Relaxed crystal structures

Ca2LaSbO6 (P21/c), relaxed in r2SCANh:
{"group": "P2_1/c", "cell": {"a": 5.661, "b": 5.97, "c": 10.022, "beta": 124.73}, "sites": [["Ca", "4e", 0.2498, 0.0488, 0.7371], ["La", "2a", 0, 0, 0], ["Sb", "2d", 0.5, 0, 0.5], ["O", "4e", 0.1562, 0.0748, 0.2783], ["O", "4e", 0.2559, 0.6707, 0.0459], ["O", "4e", 0.4185, 0.2255, 0.0832]]}

Ca16La7Sb8AsO48 (P1), relaxed in r2SCANh:
{"group": "P1", "cell": {"a": 11.311, "b": 11.874, "c": 8.259, "alpha": 89.87, "beta": 89.93, "gamma": 89.77}, "sites": [["As", "1a", -0.0139, 0.0354, 0.0293], ["La", "1a", 0.5067, -0.0018, 0.0054], ["La", "1a", -0.0007, 0.4997, 0.0048], ["La", "1a", 0.5119, 0.5025, -0.0025], ["La", "1a", 0.251, 0.2447, 0.502], ["La", "1a", 0.7474, 0.2469, 0.4955], ["La", "1a", 0.2387, 0.7664, 0.5097], ["La", "1a", 0.7486, 0.7649, 0.5553], ["Sb", "1a", 0.0058, 0.0057, 0.4824], ["Sb", "1a", 0.4985, 0.003, 0.5032], ["Sb", "1a", 0.0033, 0.5073, 0.5059], ["Sb", "1a", 0.5016, 0.5023, 0.5003], ["Sb", "1a", 0.2475, 0.2576, -0.0122], ["Sb", "1a", 0.7505, 0.2466, 0], ["Sb", "1a", 0.2512, 0.7424, 0.0116], ["Sb", "1a", 0.74, 0.7399, 0.0003], ["Ca", "1a", 0.2423, 0.0183, 0.7845], ["Ca", "1a", 0.7707, 0.0254, 0.7588], ["Ca", "1a", 0.2601, 0.5298, 0.7327], ["Ca", "1a", 0.7559, 0.5155, 0.7289], ["Ca", "1a", 0.2492, 0.4831, 0.2798], ["Ca", "1a", 0.7512, 0.4858, 0.2889], ["Ca", "1a", 0.2325, 0.9673, 0.2203], ["Ca", "1a", 0.7445, 0.9704, 0.2663], ["Ca", "1a", 0.4971, 0.2689, 0.7724], ["Ca", "1a", 0.9918, 0.2794, 0.7519], ["Ca", "1a", 0.4798, 0.7757, 0.7665], ["Ca", "1a", 1.0015, 0.7944, 0.8128], ["Ca", "1a", 0.0093, 0.2364, 0.2565], ["Ca", "1a", 0.4988, 0.2262, 0.26], ["Ca", "1a", -0.0049, 0.733, 0.2318], ["Ca", "1a", 0.5118, 0.7235, 0.2628], ["O", "1a", 0.4293, 0.0308, 0.281], ["O", "1a", 0.9372, 0.0495, 0.2366], ["O", "1a", 0.4464, 0.5345, 0.275], ["O", "1a", 0.9459, 0.5402, 0.2835], ["O", "1a", 0.0598, 0.4672, 0.7273], ["O", "1a", 0.5593, 0.4529, 0.7177], ["O", "1a", 0.0672, 0.9597, 0.6903], ["O", "1a", 0.5714, 0.9719, 0.7213], ["O", "1a", 0.3007, 0.2794, 0.2129], ["O", "1a", 0.8099, 0.287, 0.2161], ["O", "1a", 0.3104, 0.7748, 0.2346], ["O", "1a", 0.8049, 0.7923, 0.2101], ["O", "1a", 0.1851, 0.2158, 0.772], ["O", "1a", 0.702, 0.212, 0.773], ["O", "1a", 0.1949, 0.7175, 0.7841], ["O", "1a", 0.6608, 0.6814, 0.7993], ["O", "1a", 0.0996, 0.3287, 0.0419], ["O", "1a", 0.5927, 0.3121, 0.0367], ["O", "1a", 0.1092, 0.8323, 0.0479], ["O", "1a", 0.5955, 0.8277, 0.0485], ["O", "1a", 0.3729, 0.1479, 0.9487], ["O", "1a", 0.9103, 0.1601, 0.9499], ["O", "1a", 0.3913, 0.6546, 0.9495], ["O", "1a", 0.8908, 0.6591, 0.9624], ["O", "1a", 0.1399, 0.0943, 0.4044], ["O", "1a", 0.6336, 0.0951, 0.4228], ["O", "1a", 0.1479, 0.5934, 0.4663], ["O", "1a", 0.6458, 0.5954, 0.4691], ["O", "1a", 0.3551, 0.4147, 0.5332], ["O", "1a", 0.8601, 0.4127, 0.5408], ["O", "1a", 0.3594, 0.9192, 0.5816], ["O", "1a", 0.8499, 0.9383, 0.513], ["O", "1a", 0.131, 0.0919, 0.0477], ["O", "1a", 0.6905, 0.0944, 0.0559], ["O", "1a", 0.168, 0.6038, 0.0835], ["O", "1a", 0.6686, 0.6062, 0.1073], ["O", "1a", 0.3377, 0.3845, 0.9072], ["O", "1a", 0.8311, 0.3814, 0.9132], ["O", "1a", 0.3367, 0.8854, 0.945], ["O", "1a", 0.8057, 0.8526, 0.8474], ["O", "1a", 0.091, 0.3711, 0.4235], ["O", "1a", 0.591, 0.3697, 0.4097], ["O", "1a", 0.0797, 0.8723, 0.3851], ["O", "1a", 0.5844, 0.865, 0.4282], ["O", "1a", 0.4281, 0.1501, 0.572], ["O", "1a", 0.9321, 0.1509, 0.5505], ["O", "1a", 0.4129, 0.6394, 0.5772], ["O", "1a", 0.9121, 0.6414, 0.5868]]}

Ca16La7BeSb8O48 (P1), relaxed in r2SCANh:
{"group": "P1", "cell": {"a": 11.203, "b": 11.798, "c": 8.27, "alpha": 89.51, "beta": 89.39, "gamma": 89.54}, "sites": [["Be", "1a", 1.0073, 0.0955, 0.0643], ["La", "1a", 0.5125, -0.0009, -0.0143], ["La", "1a", 0.0004, 0.4971, 0.0053], ["La", "1a", 0.5007, 0.4964, 0.0049], ["La", "1a", 0.2761, 0.2262, 0.508], ["La", "1a", 0.7251, 0.2385, 0.4936], ["La", "1a", 0.2632, 0.7715, 0.5082], ["La", "1a", 0.7372, 0.7682, 0.5106], ["Sb", "1a", 0.0017, 0.0112, 0.4683], ["Sb", "1a", 0.4949, -0.003, 0.5028], ["Sb", "1a", 0.0024, 0.511, 0.5085], ["Sb", "1a", 0.4999, 0.4997, 0.4984], ["Sb", "1a", 0.2441, 0.252, -0.0032], ["Sb", "1a", 0.76, 0.2473, -0.0023], ["Sb", "1a", 0.2514, 0.75, 0.0045], ["Sb", "1a", 0.7464, 0.7406, 0.0047], ["Ca", "1a", 0.2093, 0.0131, 0.8081], ["Ca", "1a", 0.8168, 0.0283, 0.7593], ["Ca", "1a", 0.2542, 0.5237, 0.7254], ["Ca", "1a", 0.761, 0.5229, 0.7312], ["Ca", "1a", 0.239, 0.4745, 0.2797], ["Ca", "1a", 0.7529, 0.4853, 0.2839], ["Ca", "1a", 0.226, 0.9759, 0.2231], ["Ca", "1a", 0.7865, 0.9673, 0.1911], ["Ca", "1a", 0.5032, 0.2736, 0.7764], ["Ca", "1a", 0.99, 0.2816, 0.7316], ["Ca", "1a", 0.4927, 0.7686, 0.7639], ["Ca", "1a", 0.9993, 0.7922, 0.8047], ["Ca", "1a", 0.0033, 0.2543, 0.297], ["Ca", "1a", 0.5043, 0.2238, 0.2271], ["Ca", "1a", 0.0133, 0.7308, 0.2387], ["Ca", "1a", 0.4998, 0.7211, 0.2402], ["O", "1a", 0.4417, 0.0318, 0.2776], ["O", "1a", 0.9589, 0.053, 0.2323], ["O", "1a", 0.4329, 0.5379, 0.2809], ["O", "1a", 0.9544, 0.5328, 0.2819], ["O", "1a", 0.0517, 0.478, 0.7321], ["O", "1a", 0.5686, 0.4534, 0.7116], ["O", "1a", 0.0302, 0.9741, 0.6961], ["O", "1a", 0.5757, 0.9659, 0.7113], ["O", "1a", 0.3087, 0.2751, 0.2189], ["O", "1a", 0.8096, 0.2912, 0.2169], ["O", "1a", 0.3032, 0.7852, 0.2294], ["O", "1a", 0.8055, 0.7719, 0.2296], ["O", "1a", 0.1869, 0.2217, 0.7723], ["O", "1a", 0.7092, 0.2034, 0.7738], ["O", "1a", 0.1989, 0.7245, 0.7773], ["O", "1a", 0.6833, 0.7063, 0.7855], ["O", "1a", 0.1052, 0.3355, 0.0736], ["O", "1a", 0.6022, 0.3232, 0.021], ["O", "1a", 0.1098, 0.8465, 0.0344], ["O", "1a", 0.603, 0.8303, 0.06], ["O", "1a", 0.385, 0.1561, 0.9459], ["O", "1a", 0.9117, 0.152, 0.9507], ["O", "1a", 0.3991, 0.6641, 0.964], ["O", "1a", 0.8945, 0.6605, 0.954], ["O", "1a", 0.1376, 0.1057, 0.4137], ["O", "1a", 0.6624, 0.0315, 0.402], ["O", "1a", 0.1461, 0.6039, 0.4641], ["O", "1a", 0.639, 0.5982, 0.4546], ["O", "1a", 0.3598, 0.4049, 0.543], ["O", "1a", 0.8588, 0.4076, 0.5362], ["O", "1a", 0.3301, 0.9768, 0.5782], ["O", "1a", 0.8451, 0.938, 0.4947], ["O", "1a", 0.1468, 0.1077, 0.047], ["O", "1a", 0.6752, 0.1124, 0.0824], ["O", "1a", 0.1656, 0.6136, 0.0823], ["O", "1a", 0.6687, 0.6004, 0.0845], ["O", "1a", 0.3317, 0.3872, 0.917], ["O", "1a", 0.8403, 0.3797, 0.904], ["O", "1a", 0.3421, 0.8884, 0.9319], ["O", "1a", 0.8247, 0.8809, 0.9272], ["O", "1a", 0.1024, 0.3722, 0.4548], ["O", "1a", 0.5917, 0.3748, 0.3883], ["O", "1a", 0.0884, 0.8745, 0.399], ["O", "1a", 0.5149, 0.8317, 0.4695], ["O", "1a", 0.4924, 0.1667, 0.5342], ["O", "1a", 0.9178, 0.155, 0.5378], ["O", "1a", 0.4084, 0.6275, 0.5976], ["O", "1a", 0.903, 0.6441, 0.5751]]}

Ca16La7BeSb8O48 (P1), relaxed in r2SCANh:
{"group": "P1", "cell": {"a": 8.162, "b": 8.202, "c": 16.44, "alpha": 90.5, "beta": 89.97, "gamma": 87.12}, "sites": [["Be", "1a", 0.0719, 0.0763, 0.0342], ["La", "1a", 0.5054, 0.491, -0.0037], ["La", "1a", 0, 0.0061, 0.4954], ["La", "1a", 0.4991, 0.4959, 0.5044], ["La", "1a", 0.5059, -0.0019, 0.2572], ["La", "1a", -0.001, 0.5168, 0.2482], ["La", "1a", 0.5084, -0.0263, 0.7536], ["La", "1a", -0.0004, 0.5159, 0.7572], ["Sb", "1a", 0.0095, -0.0013, 0.2414], ["Sb", "1a", 0.5057, 0.5018, 0.2503], ["Sb", "1a", -0.001, 0.0059, 0.7434], ["Sb", "1a", 0.5089, 0.5221, 0.7542], ["Sb", "1a", 0.481, 0.006, 0.0005], ["Sb", "1a", -0.0031, 0.483, 0.0042], ["Sb", "1a", 0.4988, 0.0013, 0.5012], ["Sb", "1a", 0.004, 0.4967, 0.4997], ["Ca", "1a", 0.2851, 0.7665, 0.3748], ["Ca", "1a", 0.7839, 0.2722, 0.3625], ["Ca", "1a", 0.2399, 0.7853, 0.8952], ["Ca", "1a", 0.8165, 0.2264, 0.8818], ["Ca", "1a", 0.7336, 0.2135, 0.1265], ["Ca", "1a", 0.1995, 0.7448, 0.1134], ["Ca", "1a", 0.7185, 0.2331, 0.6355], ["Ca", "1a", 0.215, 0.7391, 0.6284], ["Ca", "1a", 0.7707, 0.7704, 0.3868], ["Ca", "1a", 0.2686, 0.2956, 0.3701], ["Ca", "1a", 0.7891, 0.7949, 0.9085], ["Ca", "1a", 0.2559, 0.2646, 0.8843], ["Ca", "1a", 0.2448, 0.2289, 0.1367], ["Ca", "1a", 0.7248, 0.7343, 0.1135], ["Ca", "1a", 0.2284, 0.2138, 0.6276], ["Ca", "1a", 0.7431, 0.7132, 0.6167], ["O", "1a", -0.0061, 0.0854, 0.1221], ["O", "1a", 0.4717, 0.5854, 0.1375], ["O", "1a", 0.9732, 0.103, 0.6324], ["O", "1a", 0.475, 0.6187, 0.645], ["O", "1a", 0.024, 0.9033, 0.3526], ["O", "1a", 0.5337, 0.4149, 0.3655], ["O", "1a", 0.0094, 0.9113, 0.852], ["O", "1a", 0.5272, 0.3747, 0.8518], ["O", "1a", 0.5595, 0.9815, 0.1142], ["O", "1a", 0.0983, 0.4673, 0.1129], ["O", "1a", 0.6043, 0.9687, 0.6097], ["O", "1a", 0.097, 0.4759, 0.6121], ["O", "1a", 0.3914, 0.0362, 0.3922], ["O", "1a", 0.9125, 0.5199, 0.3867], ["O", "1a", 0.3966, 0.0185, 0.887], ["O", "1a", 0.9005, 0.502, 0.8936], ["O", "1a", 0.4185, 0.2347, 0.0238], ["O", "1a", 0.9463, 0.7169, 0.0215], ["O", "1a", 0.4529, 0.2289, 0.5389], ["O", "1a", 0.9397, 0.7307, 0.5165], ["O", "1a", 0.5467, 0.7687, 0.4723], ["O", "1a", 0.0642, 0.27, 0.4688], ["O", "1a", 0.5286, 0.7695, 0.9862], ["O", "1a", 0.0455, 0.2365, 0.9814], ["O", "1a", 0.2391, 0.9381, 0.2173], ["O", "1a", 0.7347, 0.4333, 0.2268], ["O", "1a", 0.2341, 0.9668, 0.7166], ["O", "1a", 0.7333, 0.4648, 0.7164], ["O", "1a", 0.7806, 0.072, 0.2572], ["O", "1a", 0.2747, 0.554, 0.2807], ["O", "1a", 0.7677, 0.0777, 0.7639], ["O", "1a", 0.2798, 0.5881, 0.7807], ["O", "1a", 0.2364, 0.9622, 0.0267], ["O", "1a", 0.7755, 0.4358, 0.0443], ["O", "1a", 0.2761, 0.9464, 0.5393], ["O", "1a", 0.7821, 0.4424, 0.5378], ["O", "1a", 0.7147, 0.0498, 0.4495], ["O", "1a", 0.2243, 0.5571, 0.4616], ["O", "1a", 0.7024, 0.0497, 0.9662], ["O", "1a", 0.218, 0.5295, 0.9602], ["O", "1a", 0.4475, 0.2761, 0.2221], ["O", "1a", 0.9464, 0.7841, 0.1986], ["O", "1a", 0.4496, 0.2907, 0.7191], ["O", "1a", 0.9568, 0.7866, 0.6979], ["O", "1a", 0.5687, 0.7211, 0.2883], ["O", "1a", 0.0707, 0.223, 0.2739], ["O", "1a", 0.5908, 0.7172, 0.8063], ["O", "1a", 0.058, 0.2294, 0.7852]]}

Ca16La7AlSb8O48 (P1), relaxed in r2SCANh:
{"group": "P1", "cell": {"a": 11.291, "b": 11.696, "c": 8.304, "alpha": 90.14, "beta": 89.62, "gamma": 88.67}, "sites": [["Al", "1a", 0.0062, 0.0351, 0.0538], ["La", "1a", 0.5232, -0.0244, 0.0094], ["La", "1a", -0.016, 0.5106, -0.008], ["La", "1a", 0.5085, 0.5111, 0.004], ["La", "1a", 0.2533, 0.2492, 0.502], ["La", "1a", 0.7494, 0.2511, 0.5031], ["La", "1a", 0.2194, 0.7716, 0.5153], ["La", "1a", 0.759, 0.746, 0.5052], ["Sb", "1a", 0.0098, 0.0065, 0.4769], ["Sb", "1a", 0.5036, 0.0006, 0.5057], ["Sb", "1a", 0.002, 0.5077, 0.5076], ["Sb", "1a", 0.4973, 0.4995, 0.4905], ["Sb", "1a", 0.2493, 0.2532, -0.0017], ["Sb", "1a", 0.7548, 0.2406, 0.0006], ["Sb", "1a", 0.2481, 0.7474, -0.0043], ["Sb", "1a", 0.7321, 0.7389, 0.0041], ["Ca", "1a", 0.2668, 0.0254, 0.7622], ["Ca", "1a", 0.7612, 0.02, 0.7461], ["Ca", "1a", 0.2559, 0.5257, 0.7311], ["Ca", "1a", 0.7507, 0.5159, 0.7462], ["Ca", "1a", 0.234, 0.4824, 0.2624], ["Ca", "1a", 0.7531, 0.4766, 0.2744], ["Ca", "1a", 0.2452, 0.9847, 0.2205], ["Ca", "1a", 0.752, 0.9753, 0.2575], ["Ca", "1a", 0.4954, 0.268, 0.7823], ["Ca", "1a", 0.9987, 0.263, 0.7701], ["Ca", "1a", 0.485, 0.7683, 0.7465], ["Ca", "1a", 0.9886, 0.8119, 0.7842], ["Ca", "1a", 0.0157, 0.2397, 0.2499], ["Ca", "1a", 0.506, 0.2236, 0.2276], ["Ca", "1a", -0.0078, 0.752, 0.1984], ["Ca", "1a", 0.4823, 0.7314, 0.303], ["O", "1a", 0.4429, 0.0304, 0.2826], ["O", "1a", 0.9392, 0.044, 0.2537], ["O", "1a", 0.4343, 0.5348, 0.2674], ["O", "1a", 0.9449, 0.5499, 0.2852], ["O", "1a", 0.0578, 0.4582, 0.7267], ["O", "1a", 0.5592, 0.4621, 0.7098], ["O", "1a", 0.0958, 0.9549, 0.6661], ["O", "1a", 0.5601, 0.9638, 0.7298], ["O", "1a", 0.3033, 0.2794, 0.2205], ["O", "1a", 0.8167, 0.2862, 0.2136], ["O", "1a", 0.2945, 0.7862, 0.2161], ["O", "1a", 0.7876, 0.7741, 0.2273], ["O", "1a", 0.1961, 0.2172, 0.7774], ["O", "1a", 0.6962, 0.2035, 0.7806], ["O", "1a", 0.1701, 0.7252, 0.7891], ["O", "1a", 0.6836, 0.7081, 0.7748], ["O", "1a", 0.1088, 0.351, 0.0484], ["O", "1a", 0.6054, 0.3315, 0.0287], ["O", "1a", 0.0596, 0.8949, 0.0189], ["O", "1a", 0.5621, 0.7682, 0.0533], ["O", "1a", 0.3862, 0.1438, 0.9653], ["O", "1a", 0.9005, 0.1273, 0.9489], ["O", "1a", 0.369, 0.6444, 0.9131], ["O", "1a", 0.899, 0.6966, 0.9582], ["O", "1a", 0.1424, 0.1, 0.4053], ["O", "1a", 0.6471, 0.0875, 0.4567], ["O", "1a", 0.1518, 0.5879, 0.474], ["O", "1a", 0.6349, 0.5944, 0.4357], ["O", "1a", 0.3551, 0.415, 0.5389], ["O", "1a", 0.8512, 0.4231, 0.5344], ["O", "1a", 0.3668, 0.904, 0.5582], ["O", "1a", 0.8695, 0.9175, 0.5484], ["O", "1a", 0.1398, 0.1177, 0.0628], ["O", "1a", 0.6631, 0.1148, 0.0951], ["O", "1a", 0.1468, 0.6301, 0.0863], ["O", "1a", 0.7134, 0.5706, 0.0376], ["O", "1a", 0.3436, 0.3824, 0.9185], ["O", "1a", 0.8462, 0.3645, 0.9015], ["O", "1a", 0.3317, 0.8854, 0.9313], ["O", "1a", 0.7486, 0.9034, 0.9651], ["O", "1a", 0.0876, 0.3706, 0.4191], ["O", "1a", 0.5861, 0.3642, 0.4011], ["O", "1a", 0.0823, 0.8738, 0.3654], ["O", "1a", 0.5935, 0.8655, 0.4251], ["O", "1a", 0.4188, 0.1374, 0.591], ["O", "1a", 0.9285, 0.1453, 0.5634], ["O", "1a", 0.4107, 0.645, 0.5578], ["O", "1a", 0.9221, 0.6421, 0.6079]]}

Ca16La7BeSb8O48 (P1), relaxed in r2SCANh:
{"group": "P1", "cell": {"a": 11.297, "b": 11.648, "c": 8.368, "alpha": 90.34, "beta": 90.57, "gamma": 89.64}, "sites": [["Be", "1a", 0.8812, 0.0221, 0.0696], ["La", "1a", 0.5026, -0.0059, 0.0087], ["La", "1a", 0.0216, 0.5198, -0.0823], ["La", "1a", 0.4959, 0.5052, -0.0044], ["La", "1a", 0.2251, 0.2537, 0.5046], ["La", "1a", 0.764, 0.2426, 0.4801], ["La", "1a", 0.2164, 0.7693, 0.5161], ["La", "1a", 0.7868, 0.7227, 0.5052], ["Sb", "1a", -0.0008, -0.0022, 0.468], ["Sb", "1a", 0.4949, -0.0002, 0.511], ["Sb", "1a", 0.0017, 0.492, 0.5049], ["Sb", "1a", 0.5025, 0.4959, 0.4845], ["Sb", "1a", 0.2548, 0.2615, -0.0174], ["Sb", "1a", 0.7505, 0.246, 0.0054], ["Sb", "1a", 0.2487, 0.7449, -0.006], ["Sb", "1a", 0.7496, 0.7526, 0.0109], ["Ca", "1a", 0.2657, 0.0197, 0.755], ["Ca", "1a", 0.7554, 0.017, 0.7353], ["Ca", "1a", 0.2776, 0.5306, 0.7061], ["Ca", "1a", 0.7506, 0.5078, 0.763], ["Ca", "1a", 0.2396, 0.4822, 0.2652], ["Ca", "1a", 0.7458, 0.4787, 0.2389], ["Ca", "1a", 0.2196, 0.9621, 0.2046], ["Ca", "1a", 0.7174, 0.956, 0.2864], ["Ca", "1a", 0.4999, 0.2664, 0.748], ["Ca", "1a", 0.9857, 0.2546, 0.7824], ["Ca", "1a", 0.5009, 0.7745, 0.7251], ["Ca", "1a", 0.9948, 0.8235, 0.8144], ["Ca", "1a", 0.01, 0.2237, 0.1985], ["Ca", "1a", 0.5001, 0.2269, 0.2402], ["Ca", "1a", 0.0056, 0.7239, 0.2074], ["Ca", "1a", 0.4937, 0.7315, 0.2935], ["O", "1a", 0.4447, 0.0223, 0.2848], ["O", "1a", 0.9046, 0.0344, 0.2577], ["O", "1a", 0.4462, 0.5306, 0.2623], ["O", "1a", 0.911, 0.5667, 0.3341], ["O", "1a", 0.0974, 0.4255, 0.6858], ["O", "1a", 0.5537, 0.4676, 0.7101], ["O", "1a", 0.0984, 0.9448, 0.6509], ["O", "1a", 0.5519, 0.9774, 0.7379], ["O", "1a", 0.304, 0.289, 0.2057], ["O", "1a", 0.8153, 0.2903, 0.2186], ["O", "1a", 0.3039, 0.7748, 0.2193], ["O", "1a", 0.8015, 0.7759, 0.2354], ["O", "1a", 0.1843, 0.1984, 0.7793], ["O", "1a", 0.7009, 0.2116, 0.7823], ["O", "1a", 0.169, 0.7006, 0.7842], ["O", "1a", 0.7057, 0.741, 0.7815], ["O", "1a", 0.1056, 0.3437, 0.0154], ["O", "1a", 0.6086, 0.3399, 0.0426], ["O", "1a", 0.111, 0.8435, 0.0321], ["O", "1a", 0.6016, 0.8252, 0.0797], ["O", "1a", 0.3952, 0.1635, 0.9477], ["O", "1a", 0.8912, 0.1387, 0.9746], ["O", "1a", 0.3846, 0.6591, 0.909], ["O", "1a", 0.9054, 0.6838, 0.9728], ["O", "1a", 0.1242, 0.0978, 0.378], ["O", "1a", 0.6403, 0.0858, 0.4728], ["O", "1a", 0.1408, 0.5889, 0.4558], ["O", "1a", 0.6434, 0.5882, 0.4401], ["O", "1a", 0.356, 0.4075, 0.517], ["O", "1a", 0.8673, 0.3968, 0.5769], ["O", "1a", 0.3632, 0.9001, 0.5665], ["O", "1a", 0.8655, 0.9075, 0.5528], ["O", "1a", 0.1637, 0.1185, 0.05], ["O", "1a", 0.6636, 0.115, 0.1019], ["O", "1a", 0.1643, 0.6071, 0.0802], ["O", "1a", 0.6839, 0.5957, 0.0349], ["O", "1a", 0.3392, 0.3869, 0.8834], ["O", "1a", 0.8483, 0.3791, 0.9273], ["O", "1a", 0.3334, 0.887, 0.9299], ["O", "1a", 0.8288, 0.9166, 0.9697], ["O", "1a", 0.0749, 0.3692, 0.3726], ["O", "1a", 0.5899, 0.3568, 0.4151], ["O", "1a", 0.073, 0.8661, 0.3608], ["O", "1a", 0.5901, 0.8558, 0.4611], ["O", "1a", 0.4011, 0.1378, 0.5746], ["O", "1a", 0.9274, 0.1294, 0.5807], ["O", "1a", 0.4133, 0.6403, 0.548], ["O", "1a", 0.9307, 0.6077, 0.6587]]}

Ca16La7BeSb8O48 (P1), relaxed in r2SCANh:
{"group": "P1", "cell": {"a": 11.329, "b": 13.12, "c": 8.262, "alpha": 90.33, "beta": 90.51, "gamma": 64.22}, "sites": [["Be", "1a", 0.8753, 0.0218, 0.0641], ["La", "1a", 0.5052, 0.9947, 0.011], ["La", "1a", 0.7497, 0.5016, 0.0013], ["La", "1a", 0.249, 0.5071, -0.0216], ["La", "1a", 0.1205, 0.2398, 0.4916], ["La", "1a", 0.6316, 0.2461, 0.493], ["La", "1a", 0.3427, 0.7639, 0.514], ["La", "1a", 0.8934, 0.7461, 0.5186], ["Sb", "1a", -0.001, 0.0009, 0.4718], ["Sb", "1a", 0.495, -0.001, 0.5127], ["Sb", "1a", 0.7495, 0.4978, 0.4946], ["Sb", "1a", 0.2534, 0.494, 0.4978], ["Sb", "1a", 0.1268, 0.2576, 0.9904], ["Sb", "1a", 0.624, 0.2473, 0.0022], ["Sb", "1a", 0.3793, 0.7429, 1.0002], ["Sb", "1a", 0.8739, 0.7501, 0.0202], ["Ca", "1a", 0.2517, 0.0196, 0.7642], ["Ca", "1a", 0.7478, 0.0225, 0.7508], ["Ca", "1a", 0.9904, 0.5177, 0.7269], ["Ca", "1a", 0.4982, 0.525, 0.7291], ["Ca", "1a", 0.0089, 0.4777, 0.2724], ["Ca", "1a", 0.5036, 0.4802, 0.2713], ["Ca", "1a", 0.2429, 0.9587, 0.2094], ["Ca", "1a", 0.7407, 0.9622, 0.2811], ["Ca", "1a", 0.3657, 0.2659, 0.758], ["Ca", "1a", 0.8628, 0.2589, 0.7812], ["Ca", "1a", 0.603, 0.7755, 0.7411], ["Ca", "1a", 0.0896, 0.8216, 0.8175], ["Ca", "1a", 0.8961, 0.2162, 0.2156], ["Ca", "1a", 0.3925, 0.226, 0.2359], ["Ca", "1a", 0.1417, 0.7267, 0.2174], ["Ca", "1a", 0.6334, 0.7275, 0.2848], ["O", "1a", 0.4215, 0.0258, 0.2878], ["O", "1a", 0.8936, 0.0329, 0.2529], ["O", "1a", 0.1752, 0.5348, 0.2753], ["O", "1a", 0.6758, 0.536, 0.2705], ["O", "1a", 0.8252, 0.4589, 0.7168], ["O", "1a", 0.3424, 0.4504, 0.7145], ["O", "1a", 0.1113, 0.9583, 0.6656], ["O", "1a", 0.5733, 0.9717, 0.7381], ["O", "1a", 0.164, 0.2849, 0.2147], ["O", "1a", 0.6673, 0.2901, 0.2168], ["O", "1a", 0.4185, 0.7736, 0.228], ["O", "1a", 0.9183, 0.776, 0.2441], ["O", "1a", 0.0863, 0.2067, 0.7774], ["O", "1a", 0.592, 0.2062, 0.7795], ["O", "1a", 0.3239, 0.7118, 0.7821], ["O", "1a", 0.8285, 0.7325, 0.7937], ["O", "1a", 0.9386, 0.3314, 0.03], ["O", "1a", 0.4344, 0.336, 0.0376], ["O", "1a", 0.1934, 0.8387, 0.0408], ["O", "1a", 0.6906, 0.832, 0.0857], ["O", "1a", 0.3137, 0.1624, 0.9553], ["O", "1a", 0.8193, 0.1386, 0.9684], ["O", "1a", 0.5603, 0.6575, 0.9269], ["O", "1a", 0.0604, 0.6851, 0.9682], ["O", "1a", 0.081, 0.0928, 0.3741], ["O", "1a", 0.5913, 0.0882, 0.4613], ["O", "1a", 0.8506, 0.5883, 0.4633], ["O", "1a", 0.3485, 0.5867, 0.4588], ["O", "1a", 0.1518, 0.4038, 0.5341], ["O", "1a", 0.6413, 0.4173, 0.5319], ["O", "1a", 0.4103, 0.9028, 0.5752], ["O", "1a", 0.8995, 0.9207, 0.5552], ["O", "1a", 0.1072, 0.1133, 0.0503], ["O", "1a", 0.6057, 0.1143, 0.0969], ["O", "1a", 0.367, 0.6045, 0.0779], ["O", "1a", 0.8791, 0.6008, 0.0702], ["O", "1a", 0.1418, 0.3887, 0.9018], ["O", "1a", 0.6545, 0.3731, 0.9081], ["O", "1a", 0.3937, 0.885, 0.9371], ["O", "1a", 0.875, 0.9151, 0.9713], ["O", "1a", 0.9022, 0.3641, 0.4054], ["O", "1a", 0.4064, 0.3583, 0.4111], ["O", "1a", 0.1398, 0.8663, 0.375], ["O", "1a", 0.6565, 0.859, 0.4519], ["O", "1a", 0.3391, 0.1332, 0.5891], ["O", "1a", 0.8597, 0.1412, 0.5654], ["O", "1a", 0.1028, 0.6204, 0.6031], ["O", "1a", 0.593, 0.6413, 0.5619]]}
